Relaxed surfaces of Sr4VTa3O12 (Im-3m)

Miller indices refer to the conventional cell with roughly a = 8.0 Å. A slab's termination, or an adsorbate's site, needn't be the most stable one. Unless it was free, the lattice is the bulk crystal's, which may come from another functional.

A (100) slab (36 O, 12 Sr, 9 Ta and 3 V atoms, net moment 6.8 μB), relaxed in r2SCAN with the first 20 atoms held:
60
Lattice="8.0175 0 0 0 8.0175 0 0 0 25.4623" pbc="T T F"
Ta 0 0 11.709
O 2.004 0 11.709
Ta 4.009 0 11.709
O 6.013 0 11.709
O 0 2.004 11.709
O 4.009 1.965 11.709
Ta 0 4.009 11.709
O 1.965 4.009 11.709
V 4.009 4.009 11.709
O 6.053 4.009 11.709
O 0 6.013 11.709
O 4.009 6.053 11.709
O 0 0 13.674
O 4.009 0 13.714
Sr 2.004 2.004 13.714
Sr 6.013 2.004 13.714
O 0 4.009 13.714
Sr 2.004 6.013 13.714
Sr 6.013 6.013 13.714
O 4.009 4.009 13.753
O 2.076 0 7.749
O 5.941 0 7.749
O 4.009 2.024 7.742
O 0 2.076 7.749
O 2.024 4.009 7.742
O 5.994 4.009 7.742
O 0 5.941 7.749
O 4.009 5.994 7.742
V 0 0 7.76
Ta 4.009 0 7.779
Ta 0 4.009 7.779
Ta 4.009 4.009 7.834
Sr 1.971 1.971 9.568
Sr 6.046 1.971 9.568
Sr 1.971 6.046 9.568
Sr 6.046 6.046 9.568
O 0 0 9.743
O 4.009 0 9.7
O 0 4.009 9.7
O 4.009 4.009 9.697
V 0 0 15.696
O 2.034 0 15.715
O 5.983 0 15.715
O 0 2.034 15.715
O 4.009 1.994 15.702
O 1.994 4.009 15.702
O 6.024 4.009 15.702
O 0 5.983 15.715
O 4.009 6.024 15.702
Ta 4.009 0 15.776
Ta 0 4.009 15.776
Ta 4.009 4.009 15.76
Sr 1.856 1.856 17.552
Sr 6.161 1.856 17.552
Sr 1.856 6.161 17.552
Sr 6.161 6.161 17.552
O 4.009 0 17.711
O 0 4.009 17.711
O 4.009 4.009 17.67
O 0 0 17.804

A (100) slab (36 O, 12 Sr, 9 Ta and 3 V atoms, net moment 7.1 μB), relaxed in r2SCAN with the first 28 atoms held:
60
Lattice="8.0175 0 0 0 8.0175 0 0 0 27.4271" pbc="T T F"
O 0 0 11.669
O 4.009 0 11.709
Sr 2.004 2.004 11.709
Sr 6.013 2.004 11.709
O 0 4.009 11.709
O 4.009 4.009 11.749
Sr 2.004 6.013 11.709
Sr 6.013 6.013 11.709
V 0 0 13.714
O 2.044 0 13.714
Ta 4.009 0 13.714
O 5.973 0 13.714
O 0 2.044 13.714
O 4.009 2.004 13.714
Ta 0 4.009 13.714
O 2.004 4.009 13.714
Ta 4.009 4.009 13.714
O 6.013 4.009 13.714
O 0 5.973 13.714
O 4.009 6.013 13.714
O 4.009 0 15.718
Sr 2.004 2.004 15.718
Sr 6.013 2.004 15.718
O 0 4.009 15.718
O 4.009 4.009 15.678
Sr 2.004 6.013 15.718
Sr 6.013 6.013 15.718
O 0 0 15.758
O 0.368 4.009 7.772
O 0.472 0 7.854
Sr 1.904 2.026 7.98
Sr 1.904 5.992 7.98
Ta 7.956 4.009 9.584
Ta 4.065 0 9.718
O 6.018 0 9.732
Ta 7.991 0 9.671
O 3.972 1.942 9.684
O 3.972 6.075 9.684
O 0.069 2 9.788
V 4.071 4.009 9.76
O 6.056 4.009 9.821
O 0.069 6.017 9.788
O 2.046 0 9.898
O 1.979 4.009 9.861
O 2.046 0 17.529
O 0.069 2 17.639
O 1.979 4.009 17.566
O 6.056 4.009 17.606
O 0.069 6.017 17.639
Ta 4.065 0 17.709
O 6.018 0 17.696
O 3.972 1.942 17.743
V 4.071 4.009 17.667
O 3.972 6.075 17.743
Ta 7.991 0 17.756
Ta 7.956 4.009 17.843
Sr 1.904 2.026 19.447
Sr 1.904 5.992 19.447
O 0.472 0 19.573
O 0.368 4.009 19.655

A (310) slab (60 O, 20 Sr, 15 Ta and 5 V atoms, net moment 14.5 μB), relaxed in r2SCAN with the first 36 atoms held:
100
Lattice="8.0175 0 0 -4.0087 12.6768 0 0 0 28.0775" pbc="T T F"
Sr 2.004 0 12.137
Sr 6.013 0 12.137
O -2.004 6.338 12.137
Ta 0 6.338 12.137
O 2.004 6.338 12.137
Ta 4.009 6.338 12.137
O 0 1.901 12.771
O 4.009 1.889 12.809
O 0 8.24 12.771
O 4.009 8.202 12.758
Sr 2.004 3.803 13.405
Sr 6.013 3.803 13.405
O -1.965 10.141 13.405
Ta 0 10.141 13.405
O 1.965 10.141 13.405
V 4.009 10.141 13.405
O 0 5.717 14.001
O 4.009 5.704 14.039
O 0 12.043 14.039
O 4.009 12.08 14.051
Ta 0 1.267 14.673
O 2.004 1.267 14.673
Ta 4.009 1.267 14.673
O 6.013 1.267 14.673
Sr -2.004 7.606 14.673
Sr 2.004 7.606 14.673
O 0 3.131 15.294
O 4.009 3.169 15.307
O 0 9.507 15.307
O 4.009 9.495 15.344
V 0 5.07 15.94
O 2.044 5.07 15.94
Ta 4.009 5.07 15.94
O 5.973 5.07 15.94
Sr -2.004 11.409 15.94
Sr 2.004 11.409 15.94
O 0 0.02 7.945
O 0 12.517 7.867
Sr 2.104 1.368 8.504
Sr 5.913 1.368 8.504
O 4.009 9.76 8.629
O -2.076 7.618 8.792
O 2.076 7.618 8.792
V 0 7.782 8.756
Ta 4.009 7.793 8.77
O 0 3.232 9.025
O 4.009 3.151 9.033
O 0 9.652 9.168
Ta 4.009 11.525 9.385
Ta 0 11.554 9.437
Sr 2.06 4.947 9.629
Sr 5.957 4.947 9.629
O -2.01 11.594 9.668
O 2.01 11.594 9.668
O 4.009 6.336 10.097
O 0 6.501 10.185
O 4.009 0.611 10.431
O 0 0.662 10.442
Ta 0 2.559 10.831
O 1.961 2.573 10.91
V 4.009 2.567 10.908
O 6.057 2.573 10.91
Sr -2.045 9.203 10.914
Sr 2.045 9.203 10.914
O 4.009 10.772 11.346
O 0 10.822 11.56
O 0 4.381 11.688
O 4.009 4.383 11.741
O 0 0.605 16.528
O 4.009 0.686 16.52
O 0 7.029 16.591
O 4.009 6.987 16.56
Sr 2.035 2.521 17.175
Sr 5.982 2.521 17.175
O -2.002 8.909 17.226
O 2.002 8.909 17.226
Ta 4.009 8.906 17.228
Ta 0 8.803 17.305
O 4.009 10.795 17.743
O 0 4.097 17.787
O 4.009 4.336 17.784
O 0 10.769 17.766
O 1.914 0.037 18.416
O 6.104 0.037 18.416
V 4.009 0.071 18.451
Ta 0 0.278 18.672
O 4.009 1.934 19.084
O 4.009 8.391 19.119
Sr -2.038 6.523 19.212
Sr 2.038 6.523 19.212
O 0 8.367 19.161
Sr -2.022 10.407 19.458
Sr 2.022 10.407 19.458
Ta 0 3.795 19.605
O 2.002 3.774 19.607
Ta 4.009 3.777 19.581
O 6.016 3.774 19.607
O 0 1.786 19.824
O 0 5.519 20.292
O 4.009 5.533 20.32

A (110) slab (24 O, 8 Sr, 6 Ta and 2 V atoms, net moment 5.9 μB), relaxed in r2SCAN with the first 16 atoms held:
40
Lattice="6.9435 0 0 -2.3147 6.5463 0 0 0 26.7388" pbc="T T F"
Ta 0 0 11.952
Sr 3.472 0 11.952
O 1.135 1.604 11.952
Sr -1.157 3.273 11.952
V 2.315 3.273 11.952
O 3.495 4.942 11.952
O 5.787 0.818 13.369
O 3.495 2.438 13.397
O 1.135 4.107 13.398
O -1.157 5.728 13.369
O 3.472 0 14.787
Sr 1.158 1.636 14.787
Ta 4.629 1.636 14.787
O -1.157 3.273 14.787
Ta 0 4.909 14.787
Sr 3.472 4.909 14.787
O 5.665 0.904 7.866
O 3.183 2.659 8.016
O -1.179 5.744 7.968
Sr 0.943 1.631 8.726
Sr 3.405 5.114 8.726
Ta 4.452 1.762 8.998
O -1.157 3.304 9.24
O 1.128 6.535 9.24
Ta -0.115 4.991 9.264
O 1.354 3.952 10.057
O 5.968 0.69 10.483
O 3.751 2.257 10.793
O -0.931 5.568 10.839
O 1.324 3.974 15.988
O 5.847 0.775 16.059
O 3.567 2.388 16.253
O -1.006 5.621 16.306
V 6.854 0.063 17.588
O 1.24 1.661 17.606
O 3.477 4.823 17.606
Sr 3.42 0.09 17.656
Sr 5.684 3.292 17.656
Ta 2.144 3.394 17.709
O 0.85 4.309 18.651

A (210) slab (72 O, 24 Sr, 18 Ta and 6 V atoms, net moment 15.6 μB), relaxed in r2SCAN with the first 48 atoms held:
120
Lattice="8.0175 0 0 0 17.9279 0 0 0 26.1572" pbc="T T F"
O 0 0 11.286
Sr 2.004 4.482 11.286
Sr 6.013 4.482 11.286
O 0 8.999 11.304
O 4.009 8.964 11.286
Sr 2.004 13.446 11.286
Sr 6.013 13.446 11.286
O 4.009 17.892 11.268
O 0 15.256 12.147
Ta 0 1.792 12.182
O 1.965 1.792 12.182
V 4.009 1.792 12.182
O 6.053 1.792 12.182
O 0 6.257 12.218
O 4.009 6.274 12.182
Ta 0 10.756 12.182
O 2.004 10.756 12.182
Ta 4.009 10.756 12.182
O 6.013 10.756 12.182
O 4.009 15.238 12.182
O 0 3.585 13.079
O 4.009 3.621 13.096
Sr 2.004 8.067 13.079
Sr 6.013 8.067 13.079
O 0 12.514 13.061
O 4.009 12.549 13.079
Sr 2.004 17.031 13.079
Sr 6.013 17.031 13.079
O 4.009 9.878 13.94
O 0 0.896 13.975
O 4.009 0.878 14.011
Ta 0 5.378 13.975
O 2.004 5.378 13.975
Ta 4.009 5.378 13.975
O 6.013 5.378 13.975
O 0 9.86 13.975
V 0 14.342 13.975
O 2.044 14.342 13.975
Ta 4.009 14.342 13.975
O 5.973 14.342 13.975
Sr 2.004 2.689 14.871
Sr 6.013 2.689 14.871
O 4.009 7.135 14.854
O 0 7.171 14.871
Sr 2.004 11.653 14.871
Sr 6.013 11.653 14.871
O 4.009 16.135 14.871
O 0 16.17 14.889
O 3.917 1.935 7.797
O 0.068 1.965 7.769
Sr 5.948 15.299 7.946
Sr 6.359 6.449 8.031
Sr 1.951 0.56 8.46
Ta 0.111 3.608 8.631
O 5.972 3.659 8.605
O 4.27 17.03 8.616
Ta 4.028 3.515 8.738
O 2.03 3.765 8.709
O 7.773 8.248 8.674
O 4.091 8.313 8.688
O 6.123 12.869 8.744
O 7.706 17.203 8.731
V 3.927 12.65 8.837
O 0.151 14.709 8.829
O 1.962 12.401 8.874
Ta 0.059 12.81 8.868
Sr 6.039 0.993 9.149
O 4.114 5.501 9.26
Sr 1.716 9.5 9.275
O 3.99 14.417 9.515
O 7.92 5.37 9.569
Sr 6.045 9.713 9.572
Ta 3.963 7.225 10.211
O 7.908 11.376 10.232
Ta 0.016 16.197 10.32
Ta 3.986 16.241 10.311
V 8.002 7.18 10.429
O 4.151 11.591 10.41
O 1.993 16.23 10.368
O 7.886 2.812 10.451
O 4.039 2.901 10.468
O 2.05 7.205 10.463
O 5.931 7.171 10.492
O 6.034 15.948 10.454
O 2.025 0.186 15.703
O 0.142 4.544 15.747
O 6.059 8.93 15.694
O 1.922 8.963 15.665
V 3.993 8.954 15.729
O 0.031 13.233 15.69
O 3.877 13.322 15.707
O 6.002 17.832 15.79
Ta 7.994 17.821 15.846
Ta 4.025 17.865 15.837
O 3.899 4.759 15.925
Ta 7.971 8.91 15.947
O 7.999 1.717 16.643
Sr 2.036 6.422 16.585
O 3.912 10.765 16.588
Sr 5.725 6.635 16.882
O 0.105 10.633 16.897
Sr 2.03 15.141 17.008
O 4.16 1.425 17.328
Ta 4.068 3.324 17.29
V 7.936 3.485 17.32
O 5.971 3.734 17.283
O 2.114 3.265 17.413
O 6.038 12.37 17.449
Ta 0.019 12.619 17.419
O 3.697 16.859 17.426
O 0.082 7.822 17.469
O 3.764 7.887 17.483
Ta 4.12 12.527 17.526
O 0.262 17.032 17.541
O 1.964 12.475 17.552
Sr 5.96 15.575 17.697
Sr 2.35 9.685 18.126
Sr 1.94 0.835 18.212
O 4.076 14.169 18.388
O 7.926 14.2 18.36
